Relaxed structures: BaSbAs2

Hydrostatic pressure was applied to BaSbAs2. The atoms and the lattice relaxed at each pressure.

BaSbAs2 (C2/m), relaxed in r2SCAN (VASP):
{"group": "C2/m", "cell": {"a": 10.387, "b": 8.05, "c": 6.294, "beta": 112.75}, "sites": [["As", "8j", 0.1501, 0.2277, 0.8155], ["Ba", "4i", 0.1556, 0, 0.3229], ["Sb", "4i", 0.0005, 0.5, 0.2268]]}

BaSbAs2 (C2/m), relaxed in PBEsol (VASP):
{"group": "C2/m", "cell": {"a": 10.211, "b": 7.859, "c": 6.176, "beta": 112.61}, "sites": [["As", "8j", 0.1501, 0.2208, 0.8126], ["Ba", "4i", 0.1557, 0, 0.3197], ["Sb", "4i", 0.0063, 0.5, 0.2346]]}

BaSbAs2 (C2/m), relaxed in SG4 (VASP):
{"group": "C2/m", "cell": {"a": 10.176, "b": 7.799, "c": 6.148, "beta": 112.6}, "sites": [["As", "8j", 0.1503, 0.2189, 0.8126], ["Ba", "4i", 0.1556, 0, 0.3185], ["Sb", "4i", 0.0071, 0.5, 0.2359]]}

BaSbAs2 (C2/m), at 1 GPa, relaxed in r2SCAN (VASP):
{"group": "C2/m", "cell": {"a": 10.304, "b": 7.978, "c": 6.232, "beta": 112.71}, "sites": [["As", "8j", 0.15, 0.2263, 0.8145], ["Ba", "4i", 0.1548, 0, 0.3226], ["Sb", "4i", 0.0022, 0.5, 0.2291]]}

BaSbAs2 (C2/m), at 1 GPa, relaxed in PBEsol (VASP):
{"group": "C2/m", "cell": {"a": 10.132, "b": 7.79, "c": 6.126, "beta": 112.56}, "sites": [["As", "8j", 0.1502, 0.2192, 0.8117], ["Ba", "4i", 0.1551, 0, 0.3192], ["Sb", "4i", 0.0079, 0.5, 0.2364]]}

BaSbAs2 (C2/m), at 1 GPa, relaxed in SG4 (VASP):
{"group": "C2/m", "cell": {"a": 10.093, "b": 7.729, "c": 6.1, "beta": 112.53}, "sites": [["As", "8j", 0.1505, 0.2173, 0.8117], ["Ba", "4i", 0.1549, 0, 0.3181], ["Sb", "4i", 0.0088, 0.5, 0.2377]]}

BaSbAs2 (C2/m), at 2 GPa, relaxed in r2SCAN (VASP):
{"group": "C2/m", "cell": {"a": 10.229, "b": 7.913, "c": 6.179, "beta": 112.66}, "sites": [["As", "8j", 0.15, 0.2249, 0.8136], ["Ba", "4i", 0.1542, 0, 0.3223], ["Sb", "4i", 0.0037, 0.5, 0.2311]]}

BaSbAs2 (C2/m), at 2 GPa, relaxed in PBEsol (VASP):
{"group": "C2/m", "cell": {"a": 10.056, "b": 7.726, "c": 6.08, "beta": 112.49}, "sites": [["As", "8j", 0.1504, 0.2177, 0.8109], ["Ba", "4i", 0.1546, 0, 0.3187], ["Sb", "4i", 0.0094, 0.5, 0.238]]}

BaSbAs2 (C2/m), at 2 GPa, relaxed in SG4 (VASP):
{"group": "C2/m", "cell": {"a": 10.019, "b": 7.666, "c": 6.055, "beta": 112.45}, "sites": [["As", "8j", 0.1507, 0.2158, 0.8108], ["Ba", "4i", 0.1544, 0, 0.3177], ["Sb", "4i", 0.0104, 0.5, 0.2393]]}

BaSbAs2 (C2/m), at 4 GPa, relaxed in r2SCAN (VASP):
{"group": "C2/m", "cell": {"a": 10.095, "b": 7.8, "c": 6.09, "beta": 112.55}, "sites": [["As", "8j", 0.1501, 0.2226, 0.8121], ["Ba", "4i", 0.1533, 0, 0.3213], ["Sb", "4i", 0.0062, 0.5, 0.2345]]}

BaSbAs2 (C2/m), at 4 GPa, relaxed in PBEsol (VASP):
{"group": "C2/m", "cell": {"a": 9.924, "b": 7.615, "c": 6.004, "beta": 112.35}, "sites": [["As", "8j", 0.1507, 0.2152, 0.8095], ["Ba", "4i", 0.1536, 0, 0.3176], ["Sb", "4i", 0.0122, 0.5, 0.2407]]}

BaSbAs2 (C2/m), at 4 GPa, relaxed in SG4 (VASP):
{"group": "C2/m", "cell": {"a": 9.892, "b": 7.557, "c": 5.983, "beta": 112.36}, "sites": [["As", "8j", 0.1511, 0.2133, 0.8093], ["Ba", "4i", 0.1535, 0, 0.3164], ["Sb", "4i", 0.0131, 0.5, 0.2419]]}
